Relaxed crystal structures

CuGeAsS (R3m), relaxed in r2SCAN:
{"group": "R3m", "cell": {"a": 3.843, "c": 18.811}, "sites": [["Cu", "3a", 0, 0, 0], ["Ge", "3a", 0, 0, 0.4823], ["As", "3a", 0, 0, 0.8728], ["S", "3a", 0, 0, 0.3642]]}

CuGeAsS (Pca21), relaxed in r2SCAN:
{"group": "Pca2_1", "cell": {"a": 6.628, "b": 7.636, "c": 6.344}, "sites": [["Cu", "4a", 0.0999, 0.6138, 0.005], ["Ge", "4a", 0.0707, 0.1321, -0.0378], ["As", "4a", 0.0756, 0.1472, 0.3509], ["S", "4a", 0.0794, 0.6182, 0.3663]]}

CuGeAsS (R3m), relaxed in r2SCANh:
{"group": "R3m", "cell": {"a": 3.837, "c": 18.808}, "sites": [["Cu", "3a", 0, 0, 0], ["Ge", "3a", 0, 0, 0.4822], ["As", "3a", 0, 0, 0.8723], ["S", "3a", 0, 0, 0.365]]}

CuGaGeS4 (I-4), relaxed in r2SCAN:
{"group": "I-4", "cell": {"a": 5.246, "c": 10.254}, "sites": [["Cu", "2a", 0, 0, 0], ["Ga", "2c", 0, 0.5, 0.25], ["Ge", "2b", 0, 0, 0.5], ["S", "8g", 0.2367, 0.2533, 0.6278]]}

CuGaGeS3 (P1), no spin, relaxed in r2SCAN:
{"group": "P1", "cell": {"a": 5.095, "b": 5.684, "c": 5.863, "alpha": 58.83, "beta": 66.74, "gamma": 86.44}, "sites": [["Cu", "1a", 0, 0, 0], ["Ga", "1a", 0.6152, 0.1506, 0.5484], ["Ge", "1a", 0.4243, 0.364, 0.1448], ["S", "1a", 0.0391, 0.0239, 0.3508], ["S", "1a", 0.7593, 0.3052, 0.7811], ["S", "1a", 0.269, 0.7434, 0.8538]]}

Rb3GeS3 (C2/m), relaxed in r2SCAN:
{"group": "C2/m", "cell": {"a": 9.031, "b": 12.883, "c": 8.435, "beta": 115.98}, "sites": [["Rb", "4e", 0.25, 0.25, 0], ["Rb", "4h", 0, 0.1697, 0.5], ["Rb", "4i", 0.2791, 0, 0.3144], ["Ge", "4i", 0.3848, 0, 0.8475], ["S", "4i", 0.1419, 0, 0.8592], ["S", "8j", 0.0949, 0.3583, 0.2944]]}
